Relaxed structures from a DFT study of CCHCHCHC adsorbed on Ru/Si-terminated CsCl-type RuSi(110)

They can include metastable forms and reference structures, such as a clean host or a free molecule. Learned potentials proposed many of the starting structures, and made any amorphous part.

A slab (C5H3Ru32Si32), relaxed in rev-vdW-DF2 with the first 32 atoms held:
72
Lattice="10.1525 0 0 -3.3842 9.5719 0 0 0 22.5" pbc="T T F"
Ru 0.846 1.196 6
Si 3.384 1.196 6
Ru 5.922 1.196 6
Si 8.46 1.196 6
Si 0 3.59 6
Ru 2.538 3.59 6
Si 5.076 3.59 6
Ru 7.614 3.59 6
Ru -0.846 5.982 6
Si 1.692 5.982 6
Ru 4.23 5.982 6
Si 6.768 5.982 6
Si -1.692 8.375 6
Ru 0.846 8.375 6
Si 3.384 8.375 6
Ru 5.922 8.375 6
Si 0 0 8.072
Ru 2.538 0 8.072
Si 5.076 0 8.072
Ru 7.614 0 8.072
Ru -0.846 2.393 8.072
Si 1.692 2.393 8.072
Ru 4.23 2.393 8.072
Si 6.768 2.393 8.072
Si -1.692 4.786 8.072
Ru 0.846 4.786 8.072
Si 3.384 4.786 8.072
Ru 5.922 4.786 8.072
Ru -2.538 7.179 8.072
Si 0 7.179 8.072
Ru 2.538 7.179 8.072
Si 5.076 7.179 8.072
Ru 0.837 1.209 10.107
Ru 5.913 1.182 10.078
Ru 7.627 3.563 10.09
Ru -0.856 5.997 10.061
Si 6.785 6.011 10.136
Ru 0.823 8.388 10.08
Ru 5.926 8.363 10.086
Si 3.386 1.196 10.187
Si 8.477 1.19 10.19
Si -0.012 3.593 10.18
Ru 2.554 3.59 10.159
Si 5.08 3.586 10.175
Si 1.661 6.008 10.164
Ru 4.226 5.954 10.152
Si -1.688 8.382 10.177
Si 3.379 8.375 10.159
Ru 2.526 0.019 12.124
Ru 6.028 4.721 12.127
Ru 0.755 4.821 12.12
Ru -2.53 7.166 12.119
Ru 2.498 7.244 12.109
Ru 4.241 9.518 12.11
Si 10.143 0.003 12.241
Ru 4.36 2.345 12.187
Si 6.827 2.264 12.18
Ru -0.817 2.401 12.155
Si 1.715 2.412 12.242
Si 5.069 0.001 12.338
Si 5.058 7.099 12.255
Si 0 7.216 12.257
Si -1.673 4.834 12.448
Si 3.159 4.951 12.351
C 7.474 3.571 13.448
C 4.485 4.175 13.354
C 4.599 3.363 14.495
C 7.113 3.305 14.81
H 3.675 3.108 15.027
C 5.814 3.123 15.234
H 7.913 3.143 15.541
H 5.672 2.776 16.261

A slab (C5H3Ru32Si32), relaxed in rev-vdW-DF2 with the first 32 atoms held:
72
Lattice="10.1525 0 0 -3.3842 9.5719 0 0 0 22.5" pbc="T T F"
Ru 0.846 1.196 6
Si 3.384 1.196 6
Ru 5.922 1.196 6
Si 8.46 1.196 6
Si 0 3.59 6
Ru 2.538 3.59 6
Si 5.076 3.59 6
Ru 7.614 3.59 6
Ru -0.846 5.982 6
Si 1.692 5.982 6
Ru 4.23 5.982 6
Si 6.768 5.982 6
Si -1.692 8.375 6
Ru 0.846 8.375 6
Si 3.384 8.375 6
Ru 5.922 8.375 6
Si 0 0 8.072
Ru 2.538 0 8.072
Si 5.076 0 8.072
Ru 7.614 0 8.072
Ru -0.846 2.393 8.072
Si 1.692 2.393 8.072
Ru 4.23 2.393 8.072
Si 6.768 2.393 8.072
Si -1.692 4.786 8.072
Ru 0.846 4.786 8.072
Si 3.384 4.786 8.072
Ru 5.922 4.786 8.072
Ru -2.538 7.179 8.072
Si 0 7.179 8.072
Ru 2.538 7.179 8.072
Si 5.076 7.179 8.072
Ru 0.829 1.209 10.091
Ru 5.926 1.177 10.13
Ru 2.52 3.595 10.084
Ru 7.62 3.586 10.088
Ru -0.827 5.985 10.13
Ru 4.23 5.983 10.099
Ru 5.911 8.391 10.084
Si 3.355 1.219 10.162
Si 8.466 1.208 10.165
Si -0.009 3.58 10.165
Si 5.087 3.589 10.165
Si 1.7 5.963 10.155
Si 6.772 5.973 10.165
Si -1.723 8.396 10.162
Ru 0.877 8.353 10.184
Si 3.405 8.374 10.155
Ru 2.466 0.051 12.123
Ru 4.215 2.433 12.108
Ru 9.291 2.404 12.125
Ru 5.964 4.756 12.127
Ru 7.571 7.18 12.108
Ru 0.949 4.819 12.171
Ru 2.664 7.09 12.215
Ru 4.234 9.464 12.171
Si 4.923 0.145 12.257
Si 6.75 2.342 12.264
Si 1.688 2.455 12.297
Si -1.651 4.82 12.264
Si 3.486 4.768 12.278
Si 5.127 7.089 12.278
Si -0.188 7.275 12.257
Si 6.708 9.555 12.297
C 1.099 6.517 13.447
C 2.682 8.757 13.447
C 0.998 6.766 14.827
C 2.416 8.768 14.827
H 6.105 0.081 15.4
H 0.262 6.186 15.399
C 1.686 7.782 15.504
H 1.499 7.914 16.572

A slab (C5H3Ru32Si32), relaxed in rev-vdW-DF2 with the first 32 atoms held:
72
Lattice="10.1525 0 0 -3.3842 9.5719 0 0 0 22.5" pbc="T T F"
Ru 0.846 1.196 6
Si 3.384 1.196 6
Ru 5.922 1.196 6
Si 8.46 1.196 6
Si 0 3.59 6
Ru 2.538 3.59 6
Si 5.076 3.59 6
Ru 7.614 3.59 6
Ru -0.846 5.982 6
Si 1.692 5.982 6
Ru 4.23 5.982 6
Si 6.768 5.982 6
Si -1.692 8.375 6
Ru 0.846 8.375 6
Si 3.384 8.375 6
Ru 5.922 8.375 6
Si 0 0 8.072
Ru 2.538 0 8.072
Si 5.076 0 8.072
Ru 7.614 0 8.072
Ru -0.846 2.393 8.072
Si 1.692 2.393 8.072
Ru 4.23 2.393 8.072
Si 6.768 2.393 8.072
Si -1.692 4.786 8.072
Ru 0.846 4.786 8.072
Si 3.384 4.786 8.072
Ru 5.922 4.786 8.072
Ru -2.538 7.179 8.072
Si 0 7.179 8.072
Ru 2.538 7.179 8.072
Si 5.076 7.179 8.072
Ru 0.846 1.209 10.078
Ru 5.938 1.196 10.071
Ru 2.524 3.593 10.125
Ru 7.643 3.601 10.137
Ru 4.22 5.992 10.06
Si 6.722 6.005 10.145
Ru 0.845 8.352 10.136
Si 3.39 8.39 10.137
Ru 5.906 8.397 10.066
Si 3.398 1.184 10.168
Si 8.463 1.193 10.151
Si 0.006 3.582 10.185
Si 5.078 3.575 10.158
Ru -0.814 5.971 10.2
Si 1.696 5.986 10.183
Si -1.715 8.402 10.16
Ru 2.524 0.021 12.118
Ru 7.611 0.008 12.104
Ru 4.294 2.331 12.117
Ru 5.856 4.784 12.099
Ru 2.623 7.109 12.143
Ru 7.504 7.247 12.104
Ru -0.738 2.36 12.164
Si 8.226 4.939 12.212
Si 0.002 0.046 12.294
Si 1.82 2.356 12.316
Si 6.821 2.414 12.255
Ru 1.022 4.692 12.291
Si 3.452 4.658 12.271
Si 5.038 7.165 12.304
Si 1.679 9.493 12.256
Si -0.233 7.293 12.394
C -0.725 4.094 13.319
C 1.077 6.506 13.411
C 1.346 5.529 14.412
C -0.723 4.298 14.749
H 2.372 5.512 14.803
H 8.57 3.964 15.341
C 0.312 4.971 15.297
H 0.394 5.14 16.375

A slab (C5H3Ru32Si32), relaxed in rev-vdW-DF2 with the first 32 atoms held:
72
Lattice="10.1525 0 0 -3.3842 9.5719 0 0 0 22.5" pbc="T T F"
Ru 0.846 1.196 6
Si 3.384 1.196 6
Ru 5.922 1.196 6
Si 8.46 1.196 6
Si 0 3.59 6
Ru 2.538 3.59 6
Si 5.076 3.59 6
Ru 7.614 3.59 6
Ru -0.846 5.982 6
Si 1.692 5.982 6
Ru 4.23 5.982 6
Si 6.768 5.982 6
Si -1.692 8.375 6
Ru 0.846 8.375 6
Si 3.384 8.375 6
Ru 5.922 8.375 6
Si 0 0 8.072
Ru 2.538 0 8.072
Si 5.076 0 8.072
Ru 7.614 0 8.072
Ru -0.846 2.393 8.072
Si 1.692 2.393 8.072
Ru 4.23 2.393 8.072
Si 6.768 2.393 8.072
Si -1.692 4.786 8.072
Ru 0.846 4.786 8.072
Si 3.384 4.786 8.072
Ru 5.922 4.786 8.072
Ru -2.538 7.179 8.072
Si 0 7.179 8.072
Ru 2.538 7.179 8.072
Si 5.076 7.179 8.072
Ru 0.847 1.198 10.098
Ru 5.927 1.197 10.089
Ru 2.537 3.588 10.098
Ru 7.61 3.589 10.089
Ru -0.848 5.987 10.089
Ru 4.23 5.982 10.084
Ru 0.848 8.371 10.089
Ru 5.923 8.376 10.084
Si 3.398 1.187 10.198
Si 8.458 1.189 10.18
Si -0.015 3.6 10.199
Si 5.078 3.596 10.18
Si 1.698 5.987 10.18
Si 6.767 5.984 10.169
Si -1.698 8.371 10.18
Si 3.386 8.374 10.17
Ru 4.276 2.392 12.118
Ru 9.259 2.393 12.118
Ru 0.83 4.83 12.118
Ru 5.923 4.804 12.119
Ru 2.555 7.185 12.119
Ru 7.598 7.173 12.12
Ru -0.83 9.529 12.118
Ru 4.23 9.554 12.119
Si 1.693 2.392 12.203
Si 5.055 0.015 12.275
Si 6.768 2.393 12.25
Si -1.67 4.771 12.275
Si 3.467 4.902 12.348
Si 0 7.179 12.25
Si 5.076 7.179 12.303
Si 6.686 9.455 12.348
C 0.833 1.187 13.368
C 2.543 3.604 13.368
C 0.949 1.38 14.769
C 2.399 3.431 14.769
H 0.434 0.672 15.432
C 1.668 2.41 15.393
H 2.896 4.152 15.433
H 1.655 2.419 16.485
